Orthorhombic Nb2VIr5 from first principles

This crystal was built from V3Ir5 (Amm2; itself a constructed crystal) by replacing 66.7% of the V by Nb in an ordered pattern.

Method
Structure relaxed by r2SCAN in our DFT code. Also run on that structure: PBEsol+SOC (VASP). Relaxed separately: PBEsol (our DFT code).

Computing times, on virtual CPUs of a shared AMD EPYC server
Method | k-points | One run
r2SCAN (our DFT code) | 9×8×8 | 98 s on 4 CPUs
PBEsol (our DFT code) | 9×8×8 | 1.7 min on 2 CPUs
PBEsol+SOC (VASP) | 9×8×8 | not given
revTPSS (VASP) | 9×8×8 | not given
One run is the wall time to compute the 8-atom cell from scratch, at fixed geometry with those k-points, plus any analysis of its bands, orbitals and charges, which differs between methods.

r2SCAN tends to overstate a metal's moments. Bulk Nb2VIr5 was computed with parallel spins. At its relaxed geometry under PBEsol, the lower of two antiparallel starts ends within 15 meV per magnetic atom, so the true order is left open. That test may not hold for r2SCAN, which finds much larger moments.

Structure
The crystal is orthorhombic (Amm2). Its primitive cell in POSCAR format:
Nb2VIr5
1.0
4.4649 0 0
0 2.7865 4.7867
0 -2.7865 4.7867
Nb V Ir
2 1 5
Direct
0 0.0022 0.0022
0.5 0.3318 0.3318
0 0.5108 0.5108
0.5 0.8309 0.8309
0 0.9995 0.5102
0 0.5102 0.9995
0.5 0.3351 0.8297
0.5 0.8297 0.3351

Properties
Property | Method and value
Formation energy (eV/atom) | r2SCAN gives −0.616, PBEsol gives −0.547
Spin moment per atom (μB) | r2SCAN gives 0.25, PBEsol gives 0.08, PBEsol+SOC gives 0.09
Volume per atom (Å³) | r2SCAN gives 14.89, PBEsol gives 14.60
Bulk modulus (GPa) | r2SCAN gives 298, PBEsol gives 310

It has no band gap in r2SCAN, and the states at the Fermi level are mainly Ir d and V d.

Stability
At 0 K, PBEsol finds no imaginary vibration at the zone centre. Its r2SCAN energy of mixing from V3Ir5 and Nb3Ir5 in the Amm2 structure is −49 meV/atom.